Relaxed structures from a DFT study of interstitial H at the Si core of the basal 90° Shockley partial in SiC (P63mc)

They can include metastable forms and reference structures, such as a clean host or a free molecule. Learned potentials proposed many of the starting structures, and made any amorphous part.

The defect in the dipole's cell (C448HSi448, charge +1), relaxed in r2SCAN:
897
Lattice="19.5304 -20.1947 -1.4829 17.7455 20.1947 1.5496 0 0 12.3107" pbc="T T T"
C 7.013 -2.98 -0.085
Si 5.336 -2.254 -0.106
C 19.107 -17.969 -0.041
Si 20.907 -17.344 -0.04
C 20.986 -15.451 -0.014
C 15.69 -15.424 -0.021
Si 17.465 -14.8 -0.013
Si 22.778 -14.827 -0.005
C 17.499 -12.908 0.011
C 22.815 -12.922 0.023
Si 15.736 -12.275 0.012
Si 21.042 -12.287 0.021
Si 26.389 -12.317 0.048
C 10.428 -10.417 0.022
C 15.735 -10.397 0.032
C 21.05 -10.392 0.041
Si 13.962 -9.778 0.032
Si 19.27 -9.761 0.042
C 8.647 -7.952 0.004
Si 10.419 -7.357 0.037
C 31.813 -5.312 0.025
Si 6.936 -4.853 -0.034
C 33.744 -2.808 -0.015
Si 31.991 -2.135 -0.022
C 26.397 -10.398 0.056
Si 24.613 -9.756 0.053
C 13.939 -7.901 0.051
C 19.246 -7.865 0.063
C 24.604 -7.841 0.072
C 29.972 -7.824 0.058
Si 15.693 -7.259 0.062
Si 21.016 -7.234 0.071
Si 26.383 -7.198 0.077
C 10.411 -5.508 0.062
C 15.641 -5.375 0.088
C 20.961 -5.341 0.094
C 26.355 -5.284 0.1
Si 12.137 -4.819 0.086
Si 17.387 -4.728 0.095
Si 22.727 -4.697 0.105
Si 28.139 -4.638 0.084
C 12.083 -2.934 0.135
C 17.273 -2.835 0.12
C 22.609 -2.802 0.137
Si 15.477 -2.219 0.128
Si 20.78 -2.187 0.127
C 20.571 -0.304 0.145
Si 18.763 0.323 0.134
C 27.994 -2.689 0.206
Si 10.32 -2.407 0.157
Si 26.112 -2.085 0.215
C 15.252 -0.334 0.156
Si 13.425 0.279 0.201
Si 24.032 0.374 0.205
C 25.831 -0.222 0.315
C 9.897 -0.573 0.453
C 8.31 -0.558 1.1
C 29.62 -0.205 1.282
C 4.44 -2.876 1.445
Si 7.891 -2.392 1.441
Si 2.719 -2.214 1.446
C 2.935 -0.318 1.406
Si 4.764 0.293 1.361
Si 31.416 0.391 1.414
C 4.941 2.184 1.427
Si 6.781 2.767 1.437
Si 18.25 -17.331 1.5
C 23.659 -15.471 1.53
C 18.33 -15.441 1.522
Si 14.834 -14.775 1.523
Si 20.113 -14.812 1.529
C 14.857 -12.894 1.546
Si 13.091 -12.271 1.547
Si 7.767 -7.351 1.537
C 7.78 -5.495 1.52
C 30.992 -2.761 1.511
Si 34.68 -2.183 1.519
Si 29.206 -2.048 1.53
C 34.886 -0.29 1.479
Si 36.692 0.335 1.493
C 31.588 2.274 1.488
Si 33.365 2.885 1.504
Si 28.167 3.017 1.516
C 6.821 4.676 1.494
C 28.18 4.863 1.532
Si 29.949 5.452 1.533
Si 10.429 10.434 1.547
C 15.801 12.31 1.529
C 21.1 12.283 1.532
Si 17.587 12.931 1.525
Si 22.872 12.887 1.533
Si 12.243 12.971 1.529
C 17.647 14.824 1.502
C 22.909 14.763 1.509
Si 14.105 15.485 1.5
Si 19.439 15.451 1.498
C 19.56 17.349 1.465
Si 17.82 17.997 1.465
C 20.151 -12.913 1.554
C 25.488 -12.946 1.579
Si 18.383 -12.283 1.554
Si 23.712 -12.298 1.569
C 13.087 -10.406 1.566
C 18.387 -10.395 1.576
C 23.722 -10.393 1.588
Si 11.312 -9.806 1.564
Si 16.612 -9.765 1.576
Si 21.938 -9.758 1.586
Si 27.289 -9.754 1.6
C 11.301 -7.946 1.576
C 16.585 -7.876 1.597
C 21.921 -7.855 1.607
C 27.292 -7.825 1.61
Si 13.052 -7.298 1.592
Si 18.348 -7.244 1.605
Si 23.696 -7.219 1.615
Si 29.078 -7.187 1.602
C 13.017 -5.425 1.621
C 18.29 -5.356 1.63
C 23.648 -5.319 1.64
C 29.088 -5.253 1.596
Si 9.542 -4.917 1.602
Si 14.749 -4.752 1.632
Si 20.046 -4.715 1.638
Si 30.921 -4.666 1.562
C 10.51 2.085 1.649
C 21.245 2.23 1.65
C 26.431 2.386 1.637
Si 12.303 2.769 1.649
Si 17.698 2.838 1.643
Si 22.982 2.879 1.649
C 12.237 4.673 1.606
C 17.613 4.726 1.613
C 22.919 4.76 1.611
Si 8.628 5.286 1.562
Si 14.02 5.331 1.605
Si 19.377 5.365 1.609
Si 24.661 5.431 1.594
C 8.636 7.219 1.557
C 13.992 7.24 1.58
C 19.339 7.258 1.583
C 24.642 7.299 1.575
C 29.953 7.319 1.555
Si 12.204 7.863 1.571
Si 17.558 7.879 1.579
Si 22.868 7.894 1.578
Si 28.179 7.922 1.559
C 12.206 9.779 1.552
C 17.55 9.771 1.557
C 22.856 9.765 1.561
Si 15.777 10.406 1.551
Si 21.089 10.396 1.555
Si 26.397 10.38 1.564
Si 25.419 -4.662 1.654
C 9.558 -3.087 1.667
C 14.649 -2.859 1.665
C 19.927 -2.822 1.664
C 25.286 -2.761 1.723
Si 12.866 -2.26 1.683
Si 18.118 -2.201 1.661
Si 23.445 -2.16 1.696
C 17.916 -0.316 1.675
C 23.208 -0.28 1.73
Si 16.102 0.309 1.686
Si 21.407 0.34 1.689
C 15.936 2.202 1.653
C 12.576 -0.377 1.766
Si 10.705 0.185 1.893
Si 26.616 0.544 1.893
Si 7.495 0.207 2.746
Si 28.83 0.549 2.792
C 5.623 -0.36 2.872
C 19.107 -17.969 3.036
Si 20.906 -17.345 3.038
Si 6.936 -4.853 3.044
C 7.013 -2.98 2.992
Si 5.337 -2.254 2.971
Si 31.972 -2.15 3.044
C 32.24 -0.263 2.963
Si 2.08 0.322 2.953
Si 34.043 0.352 3.012
C 7.687 2.105 2.967
C 2.244 2.213 2.977
C 34.208 2.24 3.04
C 29.011 2.391 3.032
Si 4.06 2.826 2.974
Si 30.769 2.946 3.036
Si 5.932 5.331 3.034
C 14.977 14.842 3.041
C 20.291 14.807 3.042
Si 22.073 15.422 3.039
Si 16.784 15.465 3.037
C 16.9 17.363 3.008
C 20.985 -15.451 3.064
C 15.69 -15.424 3.057
Si 17.465 -14.8 3.065
Si 22.778 -14.828 3.073
C 17.499 -12.908 3.089
C 22.814 -12.922 3.102
Si 15.737 -12.275 3.089
Si 21.041 -12.288 3.099
Si 26.389 -12.317 3.126
C 10.428 -10.416 3.099
C 15.735 -10.397 3.11
C 21.05 -10.392 3.12
C 26.397 -10.399 3.134
Si 13.962 -9.778 3.109
Si 19.27 -9.761 3.12
Si 24.617 -9.752 3.131
C 8.647 -7.952 3.082
C 13.939 -7.901 3.129
C 19.246 -7.865 3.141
C 24.611 -7.833 3.149
C 29.974 -7.83 3.137
Si 10.419 -7.357 3.115
Si 15.693 -7.259 3.139
Si 21.015 -7.234 3.149
C 10.411 -5.508 3.139
C 31.811 -5.317 3.102
Si 28.173 -4.586 3.129
C 33.737 -2.811 3.06
C 28.165 -2.608 3.091
Si 9.546 2.692 3.14
C 9.528 4.627 3.12
C 25.545 4.83 3.133
C 30.813 4.816 3.065
Si 11.321 5.296 3.135
Si 16.708 5.353 3.147
Si 22.028 5.382 3.146
Si 27.3 5.466 3.084
C 11.311 7.22 3.112
C 16.671 7.252 3.121
C 21.995 7.267 3.121
C 27.295 7.325 3.095
Si 9.531 7.863 3.097
Si 14.884 7.872 3.116
Si 20.219 7.883 3.119
Si 25.519 7.913 3.11
C 9.536 9.788 3.087
C 14.882 9.773 3.093
C 20.207 9.767 3.098
C 25.511 9.772 3.104
Si 13.105 10.415 3.088
Si 18.439 10.403 3.091
Si 23.737 10.386 3.097
C 13.127 12.33 3.07
C 18.458 12.299 3.068
C 23.739 12.258 3.078
Si 14.922 12.943 3.064
Si 20.236 12.918 3.066
Si 26.394 -7.185 3.153
C 15.641 -5.376 3.166
C 20.959 -5.342 3.174
C 26.377 -5.259 3.172
Si 12.137 -4.819 3.163
Si 17.387 -4.728 3.173
Si 22.723 -4.697 3.186
C 12.083 -2.934 3.212
C 17.273 -2.835 3.199
C 22.596 -2.803 3.225
Si 10.32 -2.408 3.235
Si 15.477 -2.219 3.206
Si 20.775 -2.188 3.21
Si 26.205 -2.077 3.233
C 15.252 -0.334 3.234
C 20.569 -0.304 3.224
Si 18.762 0.324 3.213
C 13.244 2.171 3.201
C 18.602 2.215 3.187
C 23.865 2.259 3.192
Si 15.017 2.818 3.186
Si 20.352 2.852 3.183
Si 25.567 2.972 3.174
C 14.935 4.71 3.151
C 20.274 4.737 3.153
Si 13.425 0.279 3.279
Si 24.037 0.371 3.28
C 25.835 -0.221 3.386
C 9.897 -0.574 3.531
C 8.31 -0.558 4.178
C 29.624 -0.196 4.363
Si 4.764 0.293 4.438
C 4.441 -2.876 4.522
Si 7.891 -2.392 4.519
Si 2.72 -2.214 4.523
C 2.936 -0.318 4.483
Si 31.416 0.39 4.488
C 4.941 2.184 4.504
Si 6.781 2.767 4.515
C 19.559 17.349 4.542
Si 17.819 17.996 4.541
C 18.012 19.892 4.513
Si 18.252 -17.33 4.577
C 23.659 -15.471 4.608
C 18.33 -15.44 4.6
Si 14.835 -14.773 4.6
Si 20.113 -14.811 4.607
C 14.857 -12.893 4.624
C 20.151 -12.913 4.632
Si 13.091 -12.269 4.625
Si 18.383 -12.282 4.632
Si 23.712 -12.296 4.647
C 13.087 -10.405 4.644
Si 11.312 -9.806 4.642
Si 7.767 -7.351 4.614
C 7.78 -5.495 4.598
Si 30.926 -4.663 4.638
C 31.001 -2.759 4.597
Si 34.679 -2.184 4.591
Si 29.212 -2.05 4.572
C 34.886 -0.291 4.554
Si 36.692 0.335 4.569
C 31.589 2.275 4.566
Si 33.365 2.885 4.581
Si 28.165 3.024 4.593
C 6.821 4.676 4.572
C 28.179 4.869 4.611
Si 8.628 5.286 4.64
Si 29.948 5.453 4.61
C 8.636 7.219 4.635
C 29.954 7.32 4.633
Si 12.205 7.862 4.649
Si 28.179 7.923 4.636
C 12.207 9.778 4.63
C 17.55 9.771 4.634
C 22.856 9.766 4.639
Si 10.43 10.433 4.626
Si 15.777 10.406 4.628
Si 21.089 10.396 4.633
Si 26.396 10.38 4.642
C 15.801 12.31 4.606
C 21.1 12.283 4.61
Si 17.587 12.93 4.603
Si 22.872 12.887 4.611
Si 12.242 12.971 4.607
C 17.647 14.824 4.579
C 22.91 14.763 4.586
Si 14.102 15.484 4.576
Si 19.439 15.451 4.575
C 25.488 -12.946 4.657
C 18.387 -10.394 4.654
C 23.724 -10.39 4.665
Si 16.612 -9.764 4.654
Si 21.94 -9.756 4.664
Si 27.29 -9.751 4.677
C 11.3 -7.946 4.654
C 16.585 -7.876 4.675
C 21.925 -7.851 4.684
C 27.295 -7.82 4.686
Si 13.052 -7.298 4.67
Si 18.348 -7.243 4.683
Si 23.702 -7.212 4.691
Si 29.079 -7.177 4.674
C 13.017 -5.425 4.698
C 18.29 -5.356 4.708
C 23.66 -5.311 4.715
C 29.093 -5.238 4.663
Si 9.542 -4.917 4.679
Si 14.749 -4.752 4.709
Si 20.045 -4.715 4.717
Si 25.437 -4.649 4.722
C 9.558 -3.087 4.745
C 14.649 -2.86 4.743
C 19.924 -2.822 4.745
Si 18.116 -2.201 4.741
C 10.51 2.085 4.727
C 15.936 2.202 4.731
C 21.247 2.229 4.727
C 26.43 2.39 4.714
Si 12.303 2.769 4.727
Si 17.698 2.838 4.721
Si 22.983 2.878 4.725
C 12.237 4.673 4.684
C 17.613 4.726 4.691
C 22.92 4.76 4.688
Si 14.02 5.331 4.683
Si 19.377 5.365 4.686
Si 24.661 5.432 4.671
C 13.992 7.24 4.658
C 19.339 7.258 4.661
C 24.642 7.3 4.653
Si 17.558 7.879 4.657
Si 22.868 7.895 4.656
C 25.343 -2.748 4.767
Si 12.865 -2.26 4.761
Si 23.473 -2.157 4.76
C 12.576 -0.377 4.844
C 17.915 -0.316 4.753
C 23.214 -0.28 4.806
Si 16.102 0.309 4.764
Si 21.41 0.339 4.766
Si 10.704 0.185 4.971
Si 26.619 0.547 4.962
Si 7.495 0.207 5.824
C 5.623 -0.36 5.949
Si 28.833 0.558 5.859
Si 5.336 -2.254 6.049
C 32.246 -0.26 6.039
Si 2.081 0.322 6.03
C 7.687 2.105 6.045
C 19.109 -17.968 6.113
Si 20.908 -17.344 6.115
C 20.986 -15.45 6.141
C 15.691 -15.422 6.135
Si 17.466 -14.799 6.142
Si 6.936 -4.853 6.121
C 7.013 -2.98 6.07
C 33.746 -2.811 6.137
C 28.168 -2.604 6.148
Si 31.986 -2.145 6.109
Si 34.048 0.354 6.087
C 2.245 2.213 6.054
C 34.21 2.241 6.117
C 29.01 2.399 6.109
Si 4.06 2.826 6.051
Si 30.77 2.949 6.111
C 30.813 4.818 6.143
Si 5.932 5.332 6.112
C 13.127 12.329 6.148
C 18.458 12.299 6.145
Si 14.922 12.943 6.141
Si 20.236 12.917 6.144
C 14.978 14.841 6.118
C 20.291 14.807 6.119
Si 22.073 15.422 6.116
Si 16.783 15.465 6.113
C 16.901 17.363 6.084
Si 22.779 -14.827 6.15
C 17.499 -12.907 6.167
C 22.815 -12.921 6.179
Si 15.737 -12.274 6.167
Si 21.042 -12.286 6.176
Si 26.389 -12.316 6.204
C 10.428 -10.416 6.177
C 15.735 -10.396 6.188
C 21.051 -10.391 6.197
C 26.398 -10.396 6.212
Si 13.962 -9.778 6.187
Si 19.271 -9.76 6.197
Si 24.618 -9.749 6.208
C 8.647 -7.952 6.16
C 13.939 -7.901 6.207
C 19.248 -7.864 6.219
C 24.614 -7.83 6.226
C 29.974 -7.824 6.213
Si 10.419 -7.357 6.192
Si 15.693 -7.259 6.217
Si 21.019 -7.232 6.226
Si 26.397 -7.181 6.229
C 10.411 -5.508 6.217
C 15.641 -5.375 6.244
C 26.382 -5.255 6.247
C 31.816 -5.315 6.18
Si 12.137 -4.819 6.241
Si 28.178 -4.582 6.197
Si 9.545 2.692 6.218
C 9.528 4.627 6.197
C 14.935 4.71 6.228
C 20.275 4.737 6.23
C 25.545 4.832 6.211
Si 11.321 5.296 6.213
Si 16.708 5.353 6.224
Si 22.028 5.382 6.223
Si 27.298 5.471 6.161
C 11.311 7.221 6.19
C 16.671 7.252 6.199
C 21.995 7.267 6.199
C 27.294 7.328 6.173
Si 9.531 7.863 6.175
Si 14.885 7.872 6.193
Si 20.219 7.883 6.196
Si 25.518 7.914 6.188
C 9.536 9.788 6.165
C 14.882 9.773 6.171
C 20.207 9.767 6.175
C 25.51 9.773 6.182
Si 13.106 10.415 6.166
Si 18.439 10.403 6.169
Si 23.737 10.386 6.175
C 23.739 12.258 6.155
C 20.965 -5.339 6.25
Si 17.387 -4.728 6.251
Si 22.732 -4.694 6.26
C 12.083 -2.934 6.29
C 17.272 -2.835 6.277
C 22.616 -2.8 6.294
Si 10.32 -2.408 6.312
Si 15.476 -2.219 6.285
Si 20.784 -2.187 6.284
Si 26.217 -2.072 6.299
C 15.252 -0.334 6.312
C 20.572 -0.304 6.301
Si 18.764 0.323 6.29
C 13.244 2.171 6.279
C 18.603 2.215 6.264
C 23.865 2.26 6.27
Si 15.017 2.818 6.264
Si 20.353 2.852 6.261
Si 25.566 2.974 6.25
Si 13.425 0.279 6.356
Si 24.04 0.372 6.356
C 25.84 -0.218 6.46
C 9.897 -0.573 6.609
C 8.31 -0.558 7.255
C 29.631 -0.184 7.431
Si 4.764 0.293 7.516
C 4.44 -2.876 7.6
Si 7.891 -2.392 7.596
Si 2.719 -2.213 7.601
Si 29.235 -2.036 7.593
C 2.935 -0.318 7.561
C 34.893 -0.29 7.63
Si 36.697 0.336 7.645
Si 31.426 0.399 7.559
C 4.941 2.184 7.582
C 31.592 2.28 7.642
Si 6.781 2.767 7.593
C 6.821 4.677 7.65
C 19.561 17.349 7.619
Si 17.822 17.996 7.616
C 18.014 19.892 7.589
Si 18.255 -17.328 7.654
C 23.659 -15.471 7.685
C 18.332 -15.439 7.677
Si 14.836 -14.771 7.677
Si 20.114 -14.81 7.684
C 14.857 -12.892 7.702
C 20.152 -12.912 7.71
C 25.488 -12.945 7.734
Si 13.091 -12.27 7.703
Si 18.384 -12.281 7.709
Si 23.713 -12.295 7.724
C 13.087 -10.405 7.722
C 18.387 -10.393 7.731
C 23.725 -10.388 7.742
Si 11.312 -9.806 7.72
Si 16.612 -9.764 7.731
Si 21.941 -9.755 7.741
C 11.3 -7.945 7.732
Si 7.766 -7.35 7.692
Si 13.052 -7.298 7.748
Si 29.08 -7.174 7.75
C 7.779 -5.495 7.675
C 29.097 -5.232 7.739
Si 30.931 -4.663 7.713
C 31.018 -2.753 7.669
Si 34.695 -2.183 7.661
Si 33.369 2.888 7.657
Si 28.163 3.034 7.667
C 28.178 4.875 7.689
Si 8.628 5.286 7.718
Si 29.949 5.456 7.687
C 8.636 7.22 7.713
C 13.992 7.24 7.735
C 19.339 7.258 7.739
C 24.643 7.3 7.731
C 29.954 7.322 7.71
Si 12.204 7.863 7.726
Si 17.558 7.879 7.734
Si 22.868 7.894 7.734
Si 28.179 7.923 7.714
C 12.207 9.779 7.707
C 17.551 9.771 7.712
C 22.856 9.766 7.717
Si 10.43 10.436 7.703
Si 15.777 10.406 7.706
Si 21.089 10.396 7.71
Si 26.396 10.381 7.72
C 15.801 12.309 7.683
C 21.1 12.283 7.687
Si 17.587 12.93 7.68
Si 22.872 12.887 7.689
Si 12.244 12.972 7.684
C 17.647 14.824 7.656
C 22.909 14.763 7.664
Si 14.106 15.484 7.652
Si 19.44 15.451 7.652
Si 27.291 -9.749 7.754
C 16.586 -7.875 7.753
C 21.927 -7.85 7.762
C 27.296 -7.816 7.764
Si 18.348 -7.243 7.76
Si 23.704 -7.21 7.768
C 13.017 -5.425 7.776
C 18.291 -5.355 7.785
C 23.665 -5.309 7.792
Si 9.542 -4.917 7.757
Si 14.749 -4.752 7.787
Si 20.048 -4.714 7.793
Si 25.443 -4.646 7.797
C 9.558 -3.087 7.822
C 14.649 -2.86 7.821
C 19.929 -2.821 7.819
C 25.356 -2.745 7.842
Si 12.865 -2.26 7.839
Si 18.119 -2.201 7.817
Si 23.478 -2.155 7.836
C 17.916 -0.316 7.83
Si 16.102 0.309 7.841
Si 21.412 0.339 7.843
C 10.51 2.085 7.805
C 15.936 2.202 7.808
C 21.247 2.229 7.805
C 26.43 2.392 7.792
Si 12.303 2.769 7.805
Si 17.698 2.838 7.799
Si 22.983 2.878 7.803
C 12.237 4.673 7.761
C 17.614 4.726 7.769
C 22.92 4.76 7.766
Si 14.02 5.331 7.761
Si 19.377 5.365 7.764
Si 24.662 5.432 7.75
C 12.575 -0.377 7.922
C 23.216 -0.278 7.883
Si 10.704 0.185 8.049
Si 26.613 0.55 8.035
Si 7.495 0.207 8.901
Si 28.829 0.585 8.911
C 5.622 -0.36 9.027
C 7.013 -2.98 9.148
Si 5.336 -2.254 9.127
C 32.261 -0.254 9.112
Si 2.081 0.322 9.108
C 7.687 2.105 9.122
C 2.245 2.214 9.132
Si 4.06 2.826 9.129
C 19.109 -17.968 9.192
Si 20.908 -17.344 9.193
C 20.986 -15.45 9.219
C 15.694 -15.419 9.212
Si 17.468 -14.797 9.22
Si 22.779 -14.827 9.228
C 17.5 -12.906 9.244
Si 15.737 -12.274 9.245
C 8.647 -7.952 9.237
Si 6.936 -4.853 9.199
C 33.771 -2.815 9.21
C 28.2 -2.594 9.217
Si 32.041 -2.138 9.159
Si 34.061 0.358 9.162
C 34.215 2.244 9.193
C 29.012 2.41 9.182
Si 30.774 2.956 9.186
C 30.814 4.822 9.22
Si 5.932 5.332 9.19
Si 27.299 5.468 9.242
C 9.537 9.791 9.242
C 14.882 9.773 9.249
Si 13.106 10.415 9.243
Si 18.439 10.403 9.247
C 13.127 12.329 9.225
C 18.458 12.299 9.223
C 23.739 12.258 9.233
Si 14.923 12.942 9.219
Si 20.236 12.918 9.221
C 14.98 14.84 9.195
C 20.291 14.807 9.197
Si 22.073 15.422 9.194
Si 16.786 15.464 9.191
C 16.909 17.362 9.16
C 22.815 -12.922 9.256
Si 21.042 -12.286 9.254
Si 26.389 -12.316 9.281
C 10.428 -10.416 9.255
C 15.735 -10.396 9.265
C 21.051 -10.391 9.274
C 26.398 -10.396 9.289
Si 13.962 -9.778 9.265
Si 19.27 -9.76 9.275
Si 24.618 -9.749 9.286
C 13.939 -7.901 9.285
C 19.248 -7.864 9.296
C 24.615 -7.828 9.304
C 29.971 -7.819 9.292
Si 10.419 -7.357 9.27
Si 15.693 -7.258 9.295
Si 21.018 -7.232 9.303
Si 26.399 -7.179 9.307
C 10.411 -5.508 9.295
C 15.641 -5.375 9.321
C 20.965 -5.339 9.327
C 31.815 -5.316 9.258
C 26.387 -5.246 9.326
Si 12.137 -4.819 9.319
Si 17.388 -4.728 9.328
Si 22.731 -4.695 9.337
Si 28.188 -4.585 9.277
C 18.603 2.215 9.342
C 23.866 2.26 9.349
Si 9.545 2.692 9.295
Si 15.017 2.818 9.342
Si 20.353 2.852 9.338
Si 25.568 2.97 9.332
C 9.528 4.627 9.275
C 14.935 4.711 9.306
C 20.274 4.737 9.308
C 25.546 4.83 9.291
Si 11.32 5.296 9.29
Si 16.708 5.353 9.302
Si 22.028 5.382 9.301
C 11.31 7.221 9.268
C 16.671 7.252 9.277
C 21.995 7.267 9.277
C 27.294 7.326 9.252
Si 9.531 7.864 9.253
Si 14.884 7.872 9.271
Si 20.219 7.883 9.274
Si 25.519 7.913 9.266
C 20.207 9.767 9.253
C 25.51 9.772 9.26
Si 23.737 10.386 9.253
C 12.083 -2.934 9.368
C 17.273 -2.835 9.353
C 22.616 -2.8 9.368
Si 10.32 -2.407 9.39
Si 15.477 -2.219 9.361
Si 20.784 -2.187 9.36
Si 26.204 -2.06 9.384
C 15.252 -0.334 9.389
C 20.572 -0.304 9.378
Si 13.425 0.279 9.434
Si 18.764 0.323 9.367
Si 24.037 0.373 9.434
C 13.244 2.171 9.357
C 25.84 -0.216 9.537
C 9.897 -0.573 9.686
C 8.31 -0.558 10.333
Si 29.486 -1.94 10.385
C 29.665 -0.145 10.48
C 2.935 -0.318 10.639
Si 4.764 0.293 10.594
Si 31.463 0.423 10.64
Si 18.253 -17.329 10.733
C 4.44 -2.876 10.678
C 31.069 -2.765 10.732
Si 7.891 -2.392 10.674
Si 2.719 -2.213 10.679
C 34.889 -0.288 10.712
Si 36.696 0.336 10.726
C 4.941 2.184 10.66
C 31.6 2.291 10.718
Si 6.781 2.767 10.67
Si 33.376 2.894 10.735
Si 28.165 3.021 10.75
C 6.821 4.677 10.727
C 17.647 14.824 10.735
C 22.909 14.763 10.742
Si 14.11 15.479 10.731
Si 19.44 15.451 10.73
C 19.56 17.349 10.698
Si 17.821 17.997 10.696
C 18.013 19.892 10.669
C 23.659 -15.471 10.763
C 18.331 -15.44 10.755
Si 14.835 -14.774 10.755
Si 20.114 -14.811 10.762
C 14.856 -12.894 10.779
C 20.151 -12.913 10.787
C 25.488 -12.945 10.812
Si 13.091 -12.271 10.781
Si 18.384 -12.282 10.787
Si 23.712 -12.297 10.801
C 13.087 -10.406 10.799
C 18.387 -10.394 10.809
C 23.723 -10.391 10.818
Si 11.312 -9.806 10.797
Si 16.612 -9.764 10.809
Si 21.94 -9.757 10.818
Si 27.29 -9.751 10.832
C 11.301 -7.946 10.809
C 16.586 -7.875 10.83
C 21.924 -7.852 10.839
C 27.293 -7.818 10.843
Si 7.767 -7.351 10.77
Si 13.052 -7.298 10.826
Si 18.348 -7.243 10.838
Si 23.701 -7.214 10.847
Si 29.076 -7.175 10.833
C 7.78 -5.495 10.753
C 29.085 -5.216 10.832
Si 9.542 -4.917 10.835
Si 30.929 -4.676 10.794
Si 34.688 -2.181 10.752
C 12.237 4.673 10.839
C 17.613 4.726 10.846
C 22.92 4.76 10.844
C 28.179 4.866 10.769
Si 8.628 5.286 10.795
Si 14.02 5.331 10.838
Si 19.377 5.365 10.842
Si 24.661 5.432 10.828
Si 29.948 5.453 10.766
C 8.636 7.22 10.79
C 13.991 7.241 10.813
C 19.339 7.258 10.816
C 24.642 7.3 10.809
C 29.953 7.32 10.788
Si 12.204 7.864 10.804
Si 17.558 7.879 10.812
Si 22.868 7.894 10.811
Si 28.179 7.923 10.793
C 12.206 9.78 10.785
C 17.55 9.771 10.79
C 22.856 9.766 10.794
Si 10.429 10.437 10.781
Si 15.777 10.406 10.784
Si 21.089 10.396 10.788
Si 26.396 10.38 10.797
C 15.801 12.31 10.762
C 21.1 12.283 10.765
Si 17.587 12.93 10.758
Si 22.872 12.887 10.766
Si 12.244 12.97 10.761
C 13.017 -5.425 10.854
C 18.291 -5.356 10.862
C 23.66 -5.312 10.87
Si 14.749 -4.752 10.864
Si 20.047 -4.715 10.87
Si 25.436 -4.654 10.879
C 9.558 -3.087 10.9
C 14.649 -2.86 10.898
C 19.928 -2.822 10.895
C 25.348 -2.747 10.927
Si 12.866 -2.26 10.917
Si 18.119 -2.201 10.894
Si 23.468 -2.156 10.913
C 17.916 -0.316 10.907
Si 16.102 0.309 10.919
Si 21.41 0.34 10.921
C 10.51 2.085 10.882
C 15.936 2.202 10.886
C 21.246 2.229 10.883
C 26.433 2.379 10.873
Si 12.303 2.769 10.882
Si 17.698 2.838 10.876
Si 22.982 2.879 10.881
C 12.576 -0.377 10.999
C 23.215 -0.279 10.961
Si 10.704 0.185 11.126
Si 26.618 0.532 11.12
H 28.114 -2.341 11.471
Si 7.495 0.207 11.979
Si 28.838 0.536 12.022
C 5.623 -0.36 12.105
C 32.245 -0.254 12.197
Si 2.08 0.322 12.187
Si 34.052 0.356 12.247
C 7.687 2.105 12.2
C 2.245 2.213 12.21
Si 4.06 2.826 12.207
C 16.905 17.363 12.242
C 34.211 2.243 12.273
C 29.015 2.38 12.259
Si 30.773 2.947 12.269
C 30.813 4.815 12.298
Si 5.932 5.332 12.267
Si 27.299 5.466 12.319
C 11.31 7.221 12.345
C 27.294 7.325 12.329
Si 9.531 7.863 12.33
Si 14.884 7.872 12.349
Si 25.519 7.913 12.343
C 9.536 9.789 12.32
C 14.882 9.773 12.327
C 20.207 9.767 12.331
C 25.511 9.772 12.337
Si 13.106 10.415 12.321
Si 18.439 10.403 12.325
Si 23.737 10.386 12.33
C 13.127 12.33 12.303
C 18.458 12.299 12.301
C 23.739 12.258 12.311
Si 14.923 12.942 12.298
Si 20.236 12.918 12.299
C 14.979 14.842 12.276
C 20.291 14.807 12.275
Si 22.073 15.422 12.272
Si 16.786 15.465 12.27
C 13.244 2.171 12.434
C 18.602 2.215 12.42
C 23.864 2.26 12.427
Si 9.546 2.692 12.373
Si 15.017 2.818 12.419
Si 20.352 2.852 12.416
Si 25.567 2.969 12.409
C 9.528 4.627 12.353
C 14.935 4.711 12.384
C 20.274 4.737 12.385
C 25.545 4.828 12.367
Si 11.321 5.296 12.368
Si 16.708 5.353 12.38
Si 22.028 5.382 12.379
C 16.671 7.252 12.354
C 21.995 7.267 12.354
Si 20.219 7.883 12.352
C 18.012 19.892 13.747
